Relaxed structures: P-3m1 ZrS2(0001) on Fd-3m Si(110)

11 cells of ZrS2(0001) on 6 of Si(110), with [5-4-10] along [1-1-1]; the film is strained by +1.8% and −4.6% in the plane and +1.4% along its normal. The learned potential PET-MAD placed the film on the substrate, for up to three pairs of terminations. DFT then relaxed up to 6 Å on each side of the interface, with the rest of the substrate held and the rest of the film rigid, and the same atoms of each slab alone.

The interface (12 H, 88 S, 144 Si and 44 Zr atoms), relaxed in r2SCAN+rVV10:
288
Lattice="7.6806 5.431 0 -7.6806 10.862 0 0 0 60.48" pbc="T T F"
H 0.008 2.223 7.83
H -1.909 4.58 7.83
H 1.932 4.58 7.83
H 5.772 4.58 7.83
H -3.832 7.654 7.83
H 0.008 7.654 7.83
H 3.848 7.654 7.83
H -5.749 10.012 7.83
H -1.909 10.011 7.83
H 1.932 10.011 7.83
H -3.832 13.085 7.83
H 0.008 13.085 7.83
Si 0.008 1.355 9.047
Si -1.913 5.451 9.046
Si 1.927 5.451 9.046
Si 5.768 5.451 9.046
Si -3.832 6.786 9.047
Si 0.008 6.786 9.047
Si 3.849 6.786 9.047
Si -5.753 10.882 9.046
Si -1.913 10.882 9.046
Si 1.928 10.882 9.046
Si -3.832 12.217 9.047
Si 0.008 12.217 9.047
Si 0.006 2.723 10.946
Si 3.846 2.723 10.946
Si -1.913 4.077 10.945
Si 1.927 4.077 10.945
Si 5.767 4.077 10.945
Si -3.834 8.154 10.946
Si 0.006 8.154 10.946
Si 3.846 8.154 10.946
Si -5.754 9.508 10.945
Si -1.914 9.508 10.945
Si 1.927 9.508 10.945
Si 0.006 13.585 10.946
Si 0.004 1.359 12.858
Si -1.918 5.435 12.86
Si 1.922 5.435 12.86
Si 5.763 5.435 12.86
Si -3.836 6.79 12.858
Si 0.004 6.79 12.858
Si 3.844 6.79 12.858
Si -5.758 10.866 12.86
Si -1.918 10.866 12.86
Si 1.922 10.866 12.86
Si -3.836 12.221 12.858
Si 0.004 12.221 12.858
Si 0 2.716 14.773
Si 3.84 2.716 14.773
Si -1.92 4.073 14.773
Si 1.92 4.073 14.773
Si 5.76 4.073 14.773
Si -3.84 8.147 14.773
Si 0 8.146 14.773
Si 3.84 8.146 14.773
Si -5.76 9.504 14.773
Si -1.92 9.504 14.773
Si 1.92 9.504 14.773
Si 0 13.578 14.773
Si 0 1.358 16.693
Si -1.92 5.431 16.693
Si 1.92 5.431 16.693
Si 5.76 5.431 16.693
Si -3.84 6.789 16.693
Si 0 6.789 16.693
Si 3.84 6.789 16.693
Si -5.76 10.862 16.693
Si -1.92 10.862 16.693
Si 1.92 10.862 16.693
Si -3.84 12.22 16.693
Si 0 12.22 16.693
Si 0 2.716 18.613
Si 3.84 2.715 18.613
Si -1.92 4.073 18.613
Si 1.92 4.073 18.613
Si 5.76 4.073 18.613
Si -3.84 8.147 18.613
Si 0 8.146 18.613
Si 3.84 8.146 18.613
Si -5.76 9.504 18.613
Si -1.92 9.504 18.613
Si 1.92 9.504 18.613
Si 0 13.578 18.613
Si 0 1.358 20.534
Si -1.92 5.431 20.534
Si 1.92 5.431 20.534
Si 5.76 5.431 20.534
Si -3.84 6.789 20.534
Si 0 6.789 20.534
Si 3.84 6.789 20.534
Si -5.76 10.862 20.534
Si -1.92 10.862 20.534
Si 1.92 10.862 20.534
Si -3.84 12.22 20.534
Si 0 12.22 20.534
Si 0 2.716 22.454
Si 3.84 2.715 22.454
Si -1.92 4.073 22.454
Si 1.92 4.073 22.454
Si 5.76 4.073 22.454
Si -3.84 8.147 22.454
Si 0 8.146 22.454
Si 3.84 8.146 22.454
Si -5.76 9.504 22.454
Si -1.92 9.504 22.454
Si 1.92 9.504 22.454
Si 0 13.578 22.454
Si 0 1.358 24.374
Si -1.92 5.431 24.374
Si 1.92 5.431 24.374
Si 5.76 5.431 24.374
Si -3.84 6.789 24.374
Si 0 6.789 24.374
Si 3.84 6.789 24.374
Si -5.76 10.862 24.374
Si -1.92 10.862 24.374
Si 1.92 10.862 24.374
Si -3.84 12.22 24.374
Si 0 12.22 24.374
Si 0.035 2.686 26.302
Si 3.803 2.7 26.288
Si -1.881 4.039 26.285
Si 1.919 4.109 26.346
Si 5.688 4.086 26.302
Si -3.815 8.153 26.261
Si 0.028 8.173 26.286
Si 3.838 8.153 26.342
Si -5.756 9.468 26.303
Si -1.905 9.494 26.282
Si 1.936 9.517 26.271
Si -0.048 13.613 26.28
Si -0.028 1.145 28.091
Si -1.787 5.475 28.137
Si -3.751 6.734 28.111
Si 1.922 10.989 28.084
Si 5.622 5.439 28.226
Si 0.073 6.867 28.237
Si -1.93 10.854 28.192
Si -3.867 12.15 28.175
Si -0.05 12.234 28.169
Si 1.903 5.439 28.33
Si -5.744 10.746 28.278
Si 3.789 6.887 28.353
Si 0.045 2.462 29.933
Si 3.79 2.789 29.929
Si -1.628 4.051 29.957
Si -3.739 7.982 30.043
Si 1.919 9.792 30.04
Si -0.213 13.7 29.956
Si 0.108 8.338 30.099
Si 3.92 8.562 30.122
Si -5.756 9.175 30.063
Si -1.942 9.48 30.096
Si 1.835 3.972 30.185
Si 5.618 4.24 30.223
S -0.369 1.298 31.832
S 1.545 11.057 31.797
S -0.621 4.663 31.942
S 3.462 5.78 31.898
S -4.494 12.746 31.892
S -3.115 7.028 32.045
S -2.036 10.324 32.117
S 0.545 7.774 32.158
S -0.851 13.489 32.156
S 4.099 8.757 32.311
S -5.564 9.48 32.282
Zr 1.931 4.042 32.974
Zr 5.664 4.905 33.003
Zr -6.036 11.583 33.624
Zr -1.351 2.926 33.719
Zr -1.135 6.441 33.669
Zr 0.129 9.889 33.712
Zr 3.423 10.899 33.684
Zr -2.62 12.531 33.668
Zr -3.523 8.835 33.8
Zr 2.863 7.178 33.882
Zr 0.675 13.671 34.043
S 4.05 3.676 34.606
S 1.107 5.815 34.834
S 0.782 2.657 34.9
S 4.962 6.722 34.998
S -0.134 15.711 34.951
S -2.264 4.774 35.134
S -1.415 8.488 35.136
S 2.017 9.259 35.138
S -4.089 11.002 35.094
S -0.658 11.79 35.123
S -4.938 7.343 35.202
S 2.67 1.952 38.029
S -0.123 4.421 38.029
S 3.368 5.408 38.029
S 6.86 6.396 38.029
S -2.916 6.889 38.029
S 0.575 7.877 38.029
S 4.067 8.864 38.029
S -5.709 9.358 38.029
S -2.218 10.345 38.029
S 1.274 11.333 38.029
S -1.519 13.802 38.029
Zr -1.546 2.931 39.495
Zr 1.945 3.918 39.495
Zr 5.436 4.906 39.495
Zr -0.848 6.387 39.495
Zr 2.644 7.375 39.495
Zr -3.641 8.856 39.495
Zr -0.149 9.843 39.495
Zr 3.342 10.831 39.495
Zr -6.434 11.324 39.495
Zr -2.942 12.312 39.495
Zr 0.549 13.299 39.495
S 0.52 2.427 40.961
S 4.011 3.415 40.961
S -2.273 4.896 40.961
S 1.218 5.883 40.961
S 4.709 6.871 40.961
S -5.066 7.365 40.961
S -1.575 8.352 40.961
S 1.917 9.339 40.961
S -4.368 10.821 40.961
S -0.877 11.808 40.961
S -0.178 15.264 40.961
S 2.67 1.952 43.967
S -0.123 4.421 43.967
S 3.368 5.408 43.967
S 6.86 6.396 43.967
S -2.916 6.889 43.967
S 0.575 7.877 43.967
S 4.067 8.864 43.967
S -5.709 9.358 43.967
S -2.218 10.345 43.967
S 1.274 11.333 43.967
S -1.519 13.802 43.967
Zr -1.546 2.931 45.433
Zr 1.945 3.918 45.433
Zr 5.436 4.906 45.433
Zr -0.848 6.387 45.433
Zr 2.644 7.375 45.433
Zr -3.641 8.856 45.433
Zr -0.149 9.843 45.433
Zr 3.342 10.831 45.433
Zr -6.434 11.324 45.433
Zr -2.942 12.312 45.433
Zr 0.549 13.299 45.433
S 0.52 2.427 46.898
S 4.011 3.415 46.898
S -2.273 4.896 46.898
S 1.218 5.883 46.898
S 4.709 6.871 46.898
S -5.066 7.365 46.898
S -1.575 8.352 46.898
S 1.917 9.339 46.898
S -4.368 10.821 46.898
S -0.877 11.808 46.898
S -0.178 15.264 46.898
S 2.583 1.918 49.82
S -0.21 4.387 49.82
S 3.281 5.374 49.82
S 6.772 6.362 49.82
S -3.003 6.855 49.82
S 0.488 7.843 49.82
S 3.979 8.83 49.82
S -5.796 9.324 49.82
S -2.305 10.312 49.82
S 1.186 11.299 49.82
S -1.607 13.768 49.82
Zr -1.637 2.89 51.278
Zr 1.854 3.877 51.278
Zr 5.345 4.865 51.278
Zr -0.939 6.346 51.278
Zr 2.552 7.333 51.278
Zr -3.732 8.815 51.278
Zr -0.241 9.802 51.278
Zr 3.25 10.79 51.278
Zr -6.525 11.283 51.278
Zr -3.034 12.271 51.278
Zr 0.457 13.258 51.278
S 0.426 2.39 52.742
S 3.917 3.378 52.742
S -2.367 4.859 52.742
S 1.124 5.846 52.742
S 4.616 6.834 52.742
S -5.16 7.327 52.742
S -1.668 8.315 52.742
S 1.823 9.302 52.742
S -4.461 10.784 52.742
S -0.97 11.771 52.742
S -0.272 15.227 52.742

The strained slab of P-3m1 ZrS2(0001) alone (88 S and 44 Zr atoms), relaxed in r2SCAN+rVV10:
132
Lattice="7.6806 5.431 0 -7.6806 10.862 0 0 0 33.6" pbc="T T F"
S 2.788 1.974 6.52
S -0.002 4.439 6.52
S 3.487 5.428 6.521
S 6.979 6.416 6.519
S -2.794 6.908 6.518
S 0.697 7.895 6.521
S 4.188 8.881 6.519
S -5.59 9.377 6.519
S -2.098 10.365 6.518
S 1.392 11.354 6.519
S -1.4 13.821 6.519
Zr -1.429 2.942 7.986
Zr 2.061 3.929 7.986
Zr 5.552 4.917 7.984
Zr -0.732 6.397 7.986
Zr 2.76 7.386 7.99
Zr -3.526 8.867 7.983
Zr -0.034 9.853 7.981
Zr 3.457 10.84 7.979
Zr -6.318 11.334 7.984
Zr -2.827 12.323 7.983
Zr 0.665 13.309 7.988
S 0.636 2.444 9.445
S 4.127 3.431 9.445
S -2.159 4.913 9.444
S 1.333 5.9 9.447
S 4.826 6.888 9.447
S -4.949 7.381 9.443
S -1.46 8.369 9.444
S 2.032 9.358 9.444
S -4.252 10.838 9.444
S -0.762 11.824 9.444
S -0.063 15.282 9.446
S 2.69 1.928 12.37
S -0.103 4.396 12.37
S 3.388 5.384 12.37
S 6.88 6.371 12.37
S -2.896 6.865 12.37
S 0.595 7.852 12.37
S 4.087 8.84 12.37
S -5.689 9.334 12.37
S -2.198 10.321 12.37
S 1.294 11.309 12.37
S -1.499 13.777 12.37
Zr -1.526 2.907 13.836
Zr 1.965 3.894 13.836
Zr 5.457 4.882 13.836
Zr -0.828 6.363 13.836
Zr 2.664 7.35 13.836
Zr -3.621 8.831 13.836
Zr -0.129 9.819 13.836
Zr 3.362 10.806 13.836
Zr -6.414 11.3 13.836
Zr -2.922 12.287 13.836
Zr 0.569 13.275 13.836
S 0.54 2.403 15.301
S 4.031 3.39 15.301
S -2.253 4.872 15.301
S 1.238 5.859 15.301
S 4.729 6.847 15.301
S -5.046 7.34 15.301
S -1.555 8.328 15.301
S 1.937 9.315 15.301
S -4.348 10.796 15.301
S -0.857 11.784 15.301
S -0.158 15.24 15.301
S 2.69 1.928 18.308
S -0.103 4.396 18.308
S 3.388 5.384 18.308
S 6.88 6.371 18.308
S -2.896 6.865 18.308
S 0.595 7.852 18.308
S 4.087 8.84 18.308
S -5.689 9.334 18.308
S -2.198 10.321 18.308
S 1.294 11.309 18.308
S -1.499 13.777 18.308
Zr -1.526 2.907 19.774
Zr 1.965 3.894 19.774
Zr 5.457 4.882 19.774
Zr -0.828 6.363 19.774
Zr 2.664 7.35 19.774
Zr -3.621 8.831 19.774
Zr -0.129 9.819 19.774
Zr 3.362 10.806 19.774
Zr -6.414 11.3 19.774
Zr -2.922 12.287 19.774
Zr 0.569 13.275 19.774
S 0.54 2.403 21.239
S 4.031 3.39 21.239
S -2.253 4.872 21.239
S 1.238 5.859 21.239
S 4.729 6.847 21.239
S -5.046 7.34 21.239
S -1.555 8.328 21.239
S 1.937 9.315 21.239
S -4.348 10.796 21.239
S -0.857 11.784 21.239
S -0.158 15.24 21.239
S 2.603 1.894 24.16
S -0.19 4.362 24.16
S 3.301 5.35 24.16
S 6.792 6.337 24.16
S -2.983 6.831 24.16
S 0.508 7.819 24.16
S 3.999 8.806 24.16
S -5.776 9.3 24.16
S -2.285 10.287 24.16
S 1.206 11.275 24.16
S -1.587 13.743 24.16
Zr -1.617 2.866 25.618
Zr 1.874 3.853 25.618
Zr 5.365 4.84 25.618
Zr -0.919 6.322 25.618
Zr 2.572 7.309 25.618
Zr -3.712 8.79 25.618
Zr -0.221 9.778 25.618
Zr 3.27 10.765 25.618
Zr -6.505 11.259 25.618
Zr -3.014 12.246 25.618
Zr 0.477 13.234 25.618
S 0.446 2.366 27.082
S 3.938 3.353 27.082
S -2.347 4.835 27.082
S 1.144 5.822 27.082
S 4.636 6.809 27.082
S -5.14 7.303 27.082
S -1.648 8.291 27.082
S 1.843 9.278 27.082
S -4.441 10.759 27.082
S -0.95 11.747 27.082
S -0.252 15.203 27.082
